Relaxed structures: Im-3m Mo(110) on P-3m1 PtTe2(0001)

8 cells of Mo(110) on 4 of PtTe2(0001), with [3-31] along [1-100]; the film is strained by +3.2% and −2.2% in the plane and −0.5% along its normal. The learned potential PET-MAD placed the film on the substrate, for up to three pairs of terminations. DFT then relaxed up to 6 Å on each side of the interface, with the rest of the substrate held and the rest of the film rigid, and the same atoms of each slab alone.

The interface (Mo48Pt12Te24), relaxed in r2SCAN+rVV10:
84
Lattice="0 7.0017 0 -8.0849 0 0 0 0 40.32" pbc="T T F"
Te -6.068 1.163 6.793
Te -2.026 1.163 6.793
Te -4.047 4.663 6.793
Te -0.004 4.663 6.793
Pt -6.067 3.496 8.175
Pt -2.025 3.496 8.175
Pt -4.046 6.997 8.175
Pt -0.003 6.997 8.175
Te -4.047 2.33 9.534
Te -0.004 2.33 9.534
Te -6.068 5.831 9.534
Te -2.026 5.831 9.534
Te -6.064 1.167 12.183
Te -2.021 1.167 12.183
Te -4.042 4.668 12.183
Te 0 4.668 12.183
Pt -4.042 0 13.546
Pt 0 0 13.546
Pt -6.064 3.501 13.546
Pt -2.021 3.501 13.546
Te -4.042 2.334 14.909
Te 0 2.334 14.909
Te -6.064 5.835 14.909
Te -2.021 5.835 14.909
Te -2.048 1.181 17.422
Te -6.037 1.262 17.43
Te -4.035 4.691 17.366
Te -0.053 4.739 17.355
Pt -0.029 0.04 18.716
Pt -2.003 3.516 18.689
Pt -6.06 3.584 18.678
Pt -4.059 0.024 18.771
Te -6.112 5.87 20.06
Te -2.134 5.759 20.229
Te -8.015 2.452 20.273
Te -3.858 2.293 20.386
Mo -4.168 0.328 22.625
Mo -2.145 2.093 22.639
Mo -7.221 1.207 22.674
Mo -5.194 2.969 22.699
Mo -0.124 3.853 22.681
Mo -3.172 4.698 22.655
Mo -6.203 5.593 22.703
Mo -1.134 6.487 22.682
Mo -5.674 0.761 24.823
Mo -3.672 2.524 24.817
Mo -1.647 4.281 24.828
Mo -4.671 5.15 24.847
Mo -2.656 6.908 24.799
Mo -0.622 1.657 24.85
Mo -6.703 3.405 24.853
Mo -7.711 6.033 24.871
Mo -4.167 0.347 27.043
Mo -2.152 2.086 27.041
Mo -5.182 2.962 27.05
Mo -3.156 4.716 27.035
Mo -7.204 1.216 27.055
Mo -0.128 3.842 27.055
Mo -6.19 5.594 27.053
Mo -1.14 6.467 27.05
Mo -5.685 0.778 29.285
Mo -0.632 1.653 29.285
Mo -3.664 2.528 29.285
Mo -6.695 3.404 29.285
Mo -1.642 4.279 29.285
Mo -4.674 5.154 29.285
Mo -7.706 6.029 29.285
Mo -2.653 6.904 29.285
Mo -4.165 0.341 31.501
Mo -7.197 1.216 31.501
Mo -2.144 2.091 31.501
Mo -5.176 2.966 31.501
Mo -0.123 3.841 31.501
Mo -3.154 4.716 31.501
Mo -6.186 5.592 31.501
Mo -1.133 6.467 31.501
Mo -5.682 0.775 33.603
Mo -0.629 1.651 33.603
Mo -3.661 2.526 33.603
Mo -6.693 3.401 33.603
Mo -1.64 4.276 33.603
Mo -4.672 5.152 33.603
Mo -7.704 6.027 33.603
Mo -2.651 6.902 33.603

The strained slab of Im-3m Mo(110) alone (Mo48), relaxed in r2SCAN+rVV10:
48
Lattice="0 7.0017 0 -8.0849 0 0 0 0 24" pbc="T T F"
Mo -4.165 0.376 6.535
Mo -7.197 1.251 6.535
Mo -2.144 2.126 6.534
Mo -5.176 3.001 6.535
Mo -0.122 3.877 6.535
Mo -3.154 4.752 6.535
Mo -6.186 5.627 6.535
Mo -1.133 6.502 6.535
Mo -5.681 0.813 8.651
Mo -0.628 1.688 8.651
Mo -3.66 2.563 8.651
Mo -6.692 3.439 8.651
Mo -1.639 4.314 8.651
Mo -4.671 5.189 8.651
Mo -7.702 6.064 8.651
Mo -2.649 6.94 8.651
Mo -4.165 0.376 10.868
Mo -7.197 1.251 10.868
Mo -2.144 2.126 10.868
Mo -5.176 3.002 10.868
Mo -0.122 3.877 10.868
Mo -3.154 4.752 10.868
Mo -6.186 5.627 10.868
Mo -1.133 6.502 10.868
Mo -5.681 0.814 13.1
Mo -0.628 1.689 13.1
Mo -3.66 2.564 13.1
Mo -6.691 3.439 13.1
Mo -1.638 4.314 13.1
Mo -4.67 5.19 13.1
Mo -7.702 6.065 13.1
Mo -2.649 6.94 13.1
Mo -4.161 0.376 15.317
Mo -7.193 1.251 15.317
Mo -2.14 2.127 15.317
Mo -5.172 3.002 15.317
Mo -0.119 3.877 15.317
Mo -3.151 4.752 15.317
Mo -6.182 5.627 15.317
Mo -1.129 6.503 15.317
Mo -5.678 0.811 17.419
Mo -0.625 1.686 17.419
Mo -3.657 2.562 17.419
Mo -6.689 3.437 17.419
Mo -1.636 4.312 17.419
Mo -4.668 5.187 17.419
Mo -7.7 6.062 17.419
Mo -2.647 6.938 17.419
